Relaxed surfaces of Cs2RbPd3In5 (P-6m2)

Miller indices refer to the conventional cell with roughly a = 5.5 Å, c = 17.1 Å. A slab's termination, or an adsorbate's site, needn't be the most stable one. Unless it was free, the lattice is the bulk crystal's, which may come from another functional.

A (0001) slab (2 Cs, 5 In, 3 Pd and 1 Rb atoms), relaxed in r2SCAN+rVV10 with the first 6 atoms held:
11
Lattice="5.5044 0 0 -2.7522 4.767 0 0 0 29.6126" pbc="T T F"
In 2.752 1.589 14.583
In 0 3.178 14.58
In 0 0 16.854
Pd 2.752 0 16.854
Pd -1.376 2.384 16.854
Pd 1.376 2.384 16.854
Rb 0 3.178 8.005
Cs 0 0 12.254
In 2.752 1.589 19.118
In 0 3.178 19.119
Cs 0 0 21.332

A (10-16) slab (10 Cs, 25 In, 15 Pd and 5 Rb atoms), relaxed in r2SCAN+rVV10 with the first 37 atoms held:
55
Lattice="5.5044 0 0 0 33.4418 0 0 0 33.4611" pbc="T T F"
In 0 12.876 12.395
Cs 0 31.9 13.13
In 2.752 11.515 13.216
Pd 1.376 6.941 13.332
Pd 4.128 6.941 13.332
In 0 2.365 13.446
Cs 2.752 15.424 13.534
In 2.752 1.007 14.271
Pd 0 4.902 14.567
In 2.752 4.902 14.567
In 2.752 8.799 14.865
Rb 2.752 20.264 15.391
Cs 2.752 27.823 15.6
In 0 7.438 15.686
Pd 1.376 2.864 15.802
Pd 4.129 2.864 15.802
In 2.752 31.73 15.916
Cs 0 11.347 16.004
In 0 30.372 16.741
In 0 0.825 17.037
Pd 2.752 0.825 17.038
In 0 4.722 17.335
Rb 0 16.187 17.861
Cs 0 23.746 18.071
In 2.752 3.361 18.157
Pd 1.376 32.229 18.272
Pd 4.128 32.229 18.272
In 0 27.653 18.386
Cs 2.752 7.269 18.474
In 2.752 26.295 19.212
Pd 0 30.19 19.508
In 2.752 30.19 19.507
In 2.752 0.645 19.806
Rb 2.752 12.11 20.331
In 0 32.726 20.627
Pd 1.376 28.152 20.742
Pd 4.129 28.152 20.742
Cs 0 6.6 8.18
In 0 10.316 8.798
In 2.752 9.287 9.311
Cs 2.752 2.611 10.734
In 2.752 6.487 10.945
Pd 1.371 11.106 10.928
Pd 4.133 11.106 10.928
In 0 5.107 11.795
In 0 9.028 12.126
Pd 2.752 8.986 12.079
Cs 0 3.216 20.937
In 0 26.025 21.836
Pd 2.752 26.072 21.903
In 0 30.001 22.296
Rb 0 8.557 22.703
In 2.752 28.58 23.057
Cs 2.752 32.498 23.446
Rb 2.752 5.042 24.963

A (10-14) slab (8 Cs, 20 In, 12 Pd and 4 Rb atoms), relaxed in r2SCAN+rVV10 with the first 21 atoms held:
44
Lattice="5.5044 0 0 0 25.7657 0 0 0 30.8871" pbc="T T F"
In 2.752 4.247 12.467
In 0 10.83 12.623
Rb 0 19.834 13.079
Pd 1.376 6.363 13.613
Pd 4.129 6.363 13.613
In 2.752 1.894 14.602
In 0 8.48 14.762
Cs 2.752 23.765 15.042
In 0 4.599 15.216
Pd 2.752 4.599 15.217
Cs 2.752 11.199 15.391
In 0 0.719 15.673
In 2.752 7.303 15.829
Rb 2.752 16.306 16.285
Pd 1.376 2.835 16.819
Pd 4.128 2.835 16.819
In 0 24.132 17.808
In 2.752 4.952 17.968
Cs 0 20.237 18.248
Pd 0 1.071 18.423
In 2.752 1.071 18.422
In 2.752 8.658 8.443
Cs 0 12.186 8.419
Cs 2.752 4.892 8.624
In 0 7.736 9.203
Pd 1.378 9.882 10.373
Pd 4.127 9.882 10.373
In 0 5.423 11.373
In 2.752 11.741 11.707
Cs 0 1.533 11.901
Pd 0 8.116 11.992
In 2.752 8.111 12.007
Cs 0 7.718 18.577
In 2.752 22.908 18.858
In 0 3.785 19.036
Rb 0 13.771 19.551
Pd 1.371 25.059 20.01
Pd 4.133 25.059 20.01
In 0 1.406 21.197
In 0 23.173 21.477
Pd 2.752 23.237 21.538
Cs 2.752 4.076 21.854
Rb 2.752 10.425 22.063
In 2.752 0.163 22.192

A (10-14) slab (12 Cs, 30 In, 18 Pd and 6 Rb atoms), relaxed in r2SCAN+rVV10 with the first 21 atoms held:
66
Lattice="5.5044 0 0 0 25.7657 0 0 0 37.2992" pbc="T T F"
In 0 0.719 15.673
In 2.752 7.303 15.829
Rb 2.752 16.306 16.285
Pd 1.376 2.835 16.819
Pd 4.128 2.835 16.819
In 0 24.132 17.808
In 2.752 4.952 17.968
Cs 0 20.237 18.248
Pd 0 1.071 18.423
In 2.752 1.071 18.422
Cs 0 7.671 18.597
In 2.752 22.957 18.879
In 0 3.775 19.035
Rb 0 12.778 19.491
Pd 1.376 25.073 20.025
Pd 4.129 25.073 20.025
In 2.752 20.604 21.014
In 0 1.425 21.174
Cs 2.752 16.709 21.454
In 0 23.309 21.628
Pd 2.752 23.309 21.629
In 2.752 8.963 8.541
Cs 2.752 5.171 8.627
Cs 0 12.512 8.727
In 0 7.998 9.249
Pd 1.379 10.088 10.531
Pd 4.125 10.088 10.531
In 0 5.558 11.351
Cs 0 1.659 11.897
Pd 0 8.231 12.036
In 2.752 11.862 11.991
In 2.752 8.228 12.071
In 2.752 4.322 12.458
In 0 10.958 12.807
Rb 0 19.077 13.109
Pd 1.375 6.419 13.608
Pd 4.13 6.419 13.608
In 2.752 1.893 14.611
In 0 8.535 14.789
Cs 2.752 23.706 15.04
In 0 4.629 15.212
Pd 2.752 4.599 15.205
Cs 2.752 11.202 15.723
Cs 2.752 4.158 21.825
In 0 19.361 22.074
In 2.752 0.247 22.24
Pd 1.372 21.512 23.214
Pd 4.132 21.512 23.214
Rb 2.752 12.804 23.389
Rb 0 8.666 23.66
In 0 16.911 24.254
In 2.752 23.628 24.381
Pd 0 19.712 24.786
In 2.752 19.731 24.789
Cs 0 0.633 24.99
In 0 22.451 25.426
In 2.752 15.75 25.567
Pd 1.374 17.987 26.405
Pd 4.13 17.987 26.405
Rb 2.752 5.625 26.657
Cs 0 13.382 27.3
In 0 20.169 27.534
Pd 2.752 16.373 28.215
Cs 2.752 22.839 28.235
In 0 16.766 28.452
In 2.752 19.048 28.58

A (11-23) slab (10 Cs, 25 In, 15 Pd and 5 Rb atoms), relaxed in r2SCAN+rVV10 with the first 24 atoms held:
55
Lattice="9.5339 0 0 4.767 19.1953 0 0 0 30.2483" pbc="T T F"
In 4.767 14.46 12.64
Pd 9.534 14.46 12.64
Cs 9.534 9.152 13.159
In 7.945 16.513 13.618
In 11.123 16.51 13.617
Rb 7.945 4.27 13.882
Pd 7.151 13.868 13.882
Pd 11.918 13.868 13.882
In 3.178 11.223 14.146
In 6.356 11.226 14.147
Cs 4.767 18.584 14.604
Pd 4.767 13.276 15.124
In 9.534 13.276 15.124
Cs 4.767 7.968 15.644
In 6.356 15.327 16.101
In 12.712 15.329 16.102
Rb 3.178 3.087 16.366
Pd 7.151 12.684 16.367
Pd 11.918 12.684 16.366
In 7.945 10.039 16.631
In 11.123 10.042 16.632
Cs 9.534 17.4 17.089
In 4.767 12.092 17.609
Pd 9.534 12.092 17.609
Cs 9.777 13.219 7.787
Pd 7.361 16.006 8.899
In 6.375 13.508 9.214
In 3.472 13.321 9.68
Pd 4.802 15.602 10.16
In 9.526 15.994 10.366
Cs 4.894 10.021 10.762
In 6.519 17.684 10.847
In 12.909 17.572 11.218
Pd 11.846 15.121 11.277
Pd 7.145 15.031 11.408
In 7.913 12.366 11.659
In 11.041 12.362 11.701
Cs 4.905 0.475 11.837
Rb 2.86 4.866 11.84
Rb 7.685 2.475 18.388
Cs 9.628 6.998 18.579
In 7.894 14.141 18.629
In 11.068 14.17 18.577
Pd 7.151 11.497 18.833
In 3.366 8.97 18.947
Pd 11.834 11.446 18.975
In 6.412 8.82 19.341
Cs 4.864 16.401 19.522
Pd 4.79 10.936 20.044
In 9.526 10.824 20.064
In 3.437 13.137 20.728
In 6.38 12.876 21.217
Pd 7.293 10.369 21.335
Cs 9.666 14.137 22.269
Rb 4.182 9.61 22.837

A (11-23) slab (16 Cs, 40 In, 24 Pd and 8 Rb atoms), relaxed in r2SCAN+rVV10 with the first 25 atoms held:
88
Lattice="9.5339 0 0 4.767 19.1953 0 0 0 37.7021" pbc="T T F"
Rb 3.178 3.087 16.366
Pd 7.151 12.684 16.367
Pd 11.918 12.684 16.366
In 7.945 10.039 16.631
In 11.123 10.042 16.632
Cs 9.534 17.4 17.089
In 4.767 12.092 17.609
Pd 9.534 12.092 17.609
Cs 9.534 6.785 18.128
In 7.945 14.145 18.587
In 11.123 14.143 18.586
Rb 7.945 1.903 18.851
Pd 7.151 11.501 18.851
Pd 11.918 11.5 18.851
In 3.178 8.856 19.115
In 6.356 8.858 19.116
Cs 4.767 16.216 19.574
Pd 4.767 10.908 20.093
In 9.534 10.908 20.093
Cs 4.767 5.601 20.613
In 6.356 12.959 21.07
In 12.712 12.961 21.071
Rb 3.178 0.719 21.336
Pd 7.151 10.316 21.336
Pd 11.918 10.317 21.335
Rb 13.794 17.256 7.519
Cs 9.631 12.929 7.926
Pd 7.308 16.365 8.978
In 6.316 13.9 9.07
In 12.927 13.719 9.533
Pd 4.785 15.873 10.293
In 9.515 16.035 10.326
Cs 4.833 10.437 10.63
In 6.5 17.927 10.977
Rb 9.79 2.085 11.186
Pd 11.83 15.344 11.352
Pd 7.132 15.182 11.465
In 12.916 17.822 11.453
In 7.913 12.541 11.579
In 11.063 12.536 11.628
Cs 4.888 0.605 12.053
In 4.75 14.551 12.667
Pd 9.53 14.576 12.659
Cs 9.542 9.258 13.134
In 7.903 16.615 13.675
In 11.094 16.593 13.725
Pd 7.168 13.915 13.889
Pd 11.924 13.929 13.851
In 3.188 11.285 14.109
In 6.383 11.278 14.11
Cs 4.819 18.607 14.865
Pd 4.777 13.3 15.11
In 9.539 13.309 15.125
Cs 4.782 8.003 15.62
In 6.381 15.325 16.12
In 12.723 15.318 16.112
In 7.957 7.681 21.609
In 11.144 7.676 21.598
Cs 9.516 14.995 22.069
In 4.772 9.701 22.579
Pd 9.542 9.713 22.596
Cs 9.589 4.414 23.031
Rb 12.622 18.859 23.342
In 7.949 11.733 23.588
In 11.15 11.742 23.581
Pd 2.399 9.103 23.815
Pd 7.156 9.086 23.856
In 6.319 6.433 24.03
In 3.155 6.421 24.067
Cs 4.773 13.813 24.563
Pd 4.762 8.483 25.065
In 9.515 8.501 25.058
Cs 4.849 3.238 25.721
In 3.139 10.53 26.103
In 6.293 10.544 26.051
Pd 2.364 7.88 26.257
In 8.105 5.253 26.41
Pd 7.059 7.735 26.38
In 1.745 5.183 26.84
Cs 9.611 12.708 27.031
Rb 9.746 1.91 27.247
In 4.744 7.041 27.412
Pd 9.547 7.233 27.464
In 8.16 9.424 28.142
In 11.083 9.26 28.603
Pd 2.544 6.802 28.798
Cs 4.867 10.17 29.767
Rb 9.058 6.133 30.372

A (10-15) slab (8 Cs, 20 In, 12 Pd and 4 Rb atoms), relaxed in r2SCAN+rVV10 with the first 22 atoms held:
44
Lattice="5.5044 0 0 2.7522 29.4684 0 0 0 30.8337" pbc="T T F"
In 2.752 12.811 12.801
Cs 2.752 16.732 12.79
Pd 1.376 8.262 13.3
Pd 4.128 8.262 13.3
In 5.504 3.712 13.796
Cs 2.752 29.261 13.81
Rb 2.752 21.711 14.234
In 2.752 2.428 14.733
In 2.752 6.335 14.701
Pd 5.504 6.334 14.702
In 2.752 10.242 14.672
In 5.504 8.955 15.604
Cs 5.504 12.876 15.593
Pd 1.376 4.407 16.103
Pd 4.129 4.407 16.103
Cs 5.504 25.405 16.613
In 5.504 29.325 16.6
Rb 5.504 17.856 17.037
Pd 2.752 2.479 17.505
In 5.504 2.479 17.505
In 5.504 6.387 17.475
In 2.752 28.041 17.536
Cs 5.504 7.46 8.179
In 5.504 11.222 8.474
In 2.752 10.223 9.087
Pd 1.375 12.177 10.532
Pd 4.129 12.177 10.532
In 2.752 7.602 10.96
Cs 2.752 3.72 11.085
In 5.504 6.305 11.919
Pd 2.752 10.191 11.883
In 5.504 10.23 11.921
In 5.504 13.983 11.933
In 2.752 5.112 18.408
Cs 2.752 9.06 18.374
Pd 1.384 0.556 18.905
Pd 4.121 0.556 18.905
Rb 2.752 14.568 19.676
In 5.504 28.001 20.174
Pd 2.752 28.058 20.24
In 2.752 2.541 20.295
In 5.504 1.198 21.165
Cs 5.504 5.127 21.243
Rb 5.504 11.233 22.224

A (10-10) slab (6 Cs, 15 In, 9 Pd and 3 Rb atoms), relaxed in r2SCAN+rVV10 with the first 11 atoms held:
33
Lattice="5.5044 0 0 0 17.3288 0 0 0 29.0919" pbc="T T F"
Pd 0 0 12.957
In 2.752 0 12.957
Cs 2.752 4.568 12.957
Cs 2.752 12.761 12.957
In 0 2.274 14.546
Rb 0 8.664 14.546
In 0 15.055 14.546
Pd 1.376 0 15.34
Pd 4.129 0 15.34
In 2.752 2.271 16.135
In 2.752 15.057 16.135
Cs 0 3.77 7.654
Cs 0 13.559 7.654
In 0 0 8.199
Pd 2.752 0 8.18
In 2.752 2.232 9.752
In 2.752 15.097 9.752
Rb 2.752 8.664 10.008
Pd 1.371 0 10.593
Pd 4.133 0 10.593
In 0 2.296 11.389
In 0 15.033 11.389
Cs 0 4.694 17.562
Cs 0 12.634 17.562
In 0 0 17.71
Pd 2.752 0 17.727
Rb 2.752 8.664 19.121
In 2.752 2.306 19.32
In 2.752 15.023 19.32
Pd 1.378 0 20.095
Pd 4.126 0 20.095
In 0 2.235 20.51
In 0 15.094 20.51

A (20-21) slab (10 Cs, 25 In, 15 Pd and 5 Rb atoms), relaxed in r2SCAN+rVV10 with the first 18 atoms held:
55
Lattice="5.5044 0 0 2.7522 34.9839 0 0 0 28.0186" pbc="T T F"
Rb 5.504 7.718 12.042
In 5.504 31.651 12.126
Cs 2.752 21.043 12.271
In 2.752 1.168 12.745
In 5.504 14.048 12.913
Cs 2.752 29.159 13.387
In 5.504 18.554 13.532
Pd 1.376 16.193 14.009
Pd 4.129 16.193 14.009
In 2.752 33.685 14.009
Pd 5.504 33.685 14.01
Rb 5.504 24.885 14.403
In 2.752 13.834 14.487
Cs 5.504 3.226 14.632
In 2.752 18.335 15.106
In 5.504 31.215 15.274
Cs 5.504 11.343 15.748
In 2.752 0.737 15.893
Cs 5.504 30.691 8.201
In 2.752 14.602 8.599
In 2.752 19.033 9.06
Cs 2.752 3.146 9.222
Pd 1.375 16.77 9.288
Pd 4.13 16.77 9.288
Pd 2.752 34.325 9.261
In 5.504 34.324 9.269
In 5.504 14.387 9.775
Rb 2.752 25.666 10.012
In 5.504 18.979 10.301
In 2.752 31.902 10.536
In 5.504 1.347 11.128
Cs 2.752 11.785 11.173
Pd 5.504 16.521 11.636
In 2.752 16.49 11.652
Pd 4.132 34.006 11.651
Pd 6.877 34.006 11.651
Pd 2.752 15.862 16.383
In 5.504 15.898 16.366
Pd 4.123 33.34 16.364
Pd 6.886 33.34 16.364
Rb 2.752 7.182 16.515
Cs 5.504 20.672 16.872
In 2.752 31.073 17.092
Rb 2.752 27.349 17.377
In 5.504 0.543 17.474
In 2.752 13.407 17.724
In 2.752 18.009 18.229
Pd 1.378 15.626 18.729
Pd 4.127 15.626 18.729
In 5.504 33.625 18.722
Pd 2.752 33.191 18.811
In 5.504 13.364 18.961
In 5.504 17.802 19.396
Cs 2.752 2.385 19.493
Cs 5.504 30.33 19.934

A (21-33) slab (12 Cs, 30 In, 18 Pd and 6 Rb atoms), relaxed in r2SCAN+rVV10 with the first 27 atoms held:
66
Lattice="14.5633 0 0 1.0402 18.1523 0 0 0 27.6642" pbc="T T F"
In 4.161 15.47 11.734
Pd 11.443 15.47 11.734
In 1.04 17.817 11.837
Cs 13.523 10.572 12.094
In 10.402 12.944 12.204
Pd 1.56 15.201 12.594
Pd 8.842 15.201 12.594
In 7.282 17.462 12.984
Cs 3.121 1.678 13.094
Rb 11.443 5.946 13.167
In 2.08 12.583 13.35
Pd 6.242 14.933 13.454
In 13.523 14.933 13.454
In 10.402 17.28 13.557
Cs 8.322 10.036 13.814
In 5.201 12.407 13.924
Pd 3.64 14.665 14.314
Pd 10.923 14.665 14.314
In 2.08 16.925 14.704
Cs 12.483 1.142 14.814
Rb 6.241 5.41 14.887
In 11.443 12.047 15.07
Pd 1.04 14.397 15.174
In 8.322 14.397 15.174
In 5.201 16.744 15.277
Cs 3.121 9.499 15.534
In 14.563 11.871 15.644
Rb 5.281 16.789 6.018
Cs 14.107 16.326 7.617
Cs 9.551 12.665 8.26
Pd 7.541 16.245 8.33
In 3.203 14.127 8.535
In 6.193 13.982 8.709
Pd 4.695 16.264 9.125
In 5.404 0.126 9.698
In 2.237 0.301 9.692
Rb 13.664 2.63 9.972
Pd 2.072 16.083 9.98
In 9.46 16.181 10.097
In 12.639 13.624 10.198
Cs 4.228 10.955 10.43
In 1.073 13.48 10.461
Pd 6.73 15.774 10.9
Pd 14.045 15.782 10.893
Cs 8.307 2.133 11.124
In 12.464 17.936 11.193
In 7.274 13.139 11.59
Rb 1.876 6.086 12.133
Pd 12.991 14.112 15.998
Pd 5.558 14.1 16.238
In 11.381 16.437 16.418
Cs 7.408 0.753 16.526
In 6.405 11.599 16.631
In 3.033 13.538 16.837
Pd 10.43 13.886 16.868
In 14.446 16.154 17.022
In 9.419 11.3 17.428
Pd 7.88 13.536 17.718
Pd 15.088 13.583 17.761
In 6.702 15.899 17.858
Cs 12.846 10.238 18.607
Cs 3.102 16.914 18.648
In 12.604 13.916 18.739
In 9.561 15.517 18.953
Pd 10.216 12.941 19.4
Rb 6.989 12.626 20.594

A (31-42) slab (16 Cs, 40 In, 24 Pd and 8 Rb atoms), relaxed in r2SCAN+rVV10 with the first 39 atoms held:
88
Lattice="19.7784 0 0 9.1915 17.5898 0 0 0 28.2685" pbc="T T F"
In 18.552 4.947 12.111
Pd 18.629 0.169 12.236
Pd 23.225 8.965 12.237
Cs 20.372 13.47 12.201
Cs 6.3 4.459 12.272
In 8.118 12.983 12.361
Rb 15.251 12.701 12.454
In 2.758 2.865 12.797
Pd 19.779 2.584 12.89
In 24.374 11.379 12.89
In 17.022 2.301 12.983
In 20.85 9.775 13.418
Cs 13.478 0.708 13.508
Pd 20.927 4.998 13.543
Pd 25.523 13.793 13.544
Cs 8.598 9.287 13.579
In 1.224 0.222 13.668
Rb 17.549 17.529 13.761
In 5.056 7.693 14.104
Pd 22.076 7.412 14.197
In 26.672 16.207 14.197
In 19.32 7.129 14.29
In 23.148 14.603 14.725
Cs 15.776 5.536 14.815
Pd 23.225 9.826 14.85
Pd 18.629 1.031 14.85
Cs 10.896 14.115 14.886
In 3.522 5.05 14.975
Rb 10.655 4.767 15.068
In 7.354 12.521 15.411
In 19.778 3.445 15.504
Pd 24.374 12.24 15.504
In 21.618 11.958 15.597
In 16.254 1.842 16.032
Cs 18.074 10.365 16.122
Cs 4.002 1.354 16.193
Pd 20.927 5.859 16.157
Pd 25.523 14.654 16.157
In 5.82 9.878 16.282
Cs 23.944 9.955 6.904
Cs 26.751 14.846 8.297
Pd 20.644 3.174 8.452
Rb 8.409 7.538 8.658
In 20.785 8.013 8.693
Cs 16.518 3.138 9.049
In 19.336 5.45 9.049
Pd 22.078 5.679 8.969
In 4.959 5.919 9.082
In 3.356 3.214 9.49
Pd 23.296 8.086 9.604
In 23.167 12.813 9.791
In 7.347 10.831 10.128
Rb 10.896 12.231 10.116
Pd 24.444 10.508 10.263
In 19.941 1.532 10.352
In 21.638 10.285 10.363
Cs 13.095 17.232 10.752
Pd 20.94 4.146 10.94
Pd 25.599 12.905 10.911
Cs 17.855 8.65 10.989
In 5.865 8.203 11.072
In 25.405 17.584 11.077
In 9.607 15.659 11.472
In 22.085 6.547 11.584
In 23.923 15.031 11.626
Pd 26.725 15.327 11.597
Rb 12.844 9.629 15.958
In 9.695 17.271 16.655
In 22.104 8.264 16.838
Pd 26.689 17.051 16.804
In 23.939 16.753 16.915
Rb 15.282 14.448 17.102
In 18.562 6.433 17.213
Pd 18.681 1.829 17.442
Cs 6.229 6.225 17.47
Pd 23.196 10.678 17.455
In 8.063 14.657 17.674
In 2.672 4.587 17.965
Rb 21.268 14.558 18.072
In 17.096 3.952 18.249
Pd 19.814 4.232 18.161
In 24.572 12.946 18.152
Pd 25.473 15.446 18.781
In 1.16 1.845 18.997
In 27.144 17.457 19.464
Cs 14.689 1.552 19.854
Pd 18.492 2.406 20.027
Cs 23.427 9.739 20.439

A (11-24) slab (10 Cs, 25 In, 15 Pd and 5 Rb atoms), relaxed in r2SCAN+rVV10 with the first 27 atoms held:
55
Lattice="9.5339 0 0 0 20.53 0 0 0 30.5714" pbc="T T F"
Cs 0 7.819 12.836
Rb 7.945 2.886 12.963
Pd 0 13.151 12.963
In 4.767 13.151 12.963
Cs 0 18.483 13.089
In 3.178 9.756 14.066
In 6.356 9.758 14.068
Pd 2.384 12.413 14.124
Pd 7.151 12.413 14.124
In 1.589 15.068 14.181
In 7.945 15.07 14.182
Cs 4.767 6.343 15.159
Rb 3.178 1.41 15.286
In 0 11.675 15.286
Pd 4.767 11.675 15.286
Cs 4.767 17.007 15.412
In 1.589 8.282 16.391
In 7.945 8.28 16.389
Pd 2.384 10.937 16.447
Pd 7.151 10.937 16.448
In 3.178 13.595 16.505
In 6.356 13.592 16.504
Cs 0 4.868 17.482
Pd 0 10.199 17.609
In 4.767 10.199 17.609
Rb 7.945 20.464 17.609
Cs 0 15.531 17.735
Cs 0.241 12.72 7.992
In 6.362 12.675 9.441
Pd 7.362 15.194 9.47
In 3.461 12.438 9.859
Cs 4.871 9.058 10.553
Pd 4.791 14.63 10.669
In 9.512 15.043 10.969
In 6.494 16.583 11.621
In 7.919 11.202 11.722
Pd 2.303 13.985 11.695
In 1.511 11.197 11.758
Pd 7.142 13.869 11.812
In 3.301 16.461 11.902
In 3.306 6.892 18.665
Pd 7.143 9.483 18.762
In 7.908 12.149 18.848
In 1.506 12.157 18.807
Pd 2.303 9.367 18.877
In 6.489 6.772 18.951
In 9.514 8.321 19.616
Rb 3.172 19.818 19.76
Pd 4.788 8.726 19.904
Cs 4.846 14.367 20.016
In 3.471 10.936 20.693
Pd 7.357 8.159 21.104
In 6.359 10.679 21.137
Rb 7.987 18.432 21.77
Cs 0.241 10.724 22.548
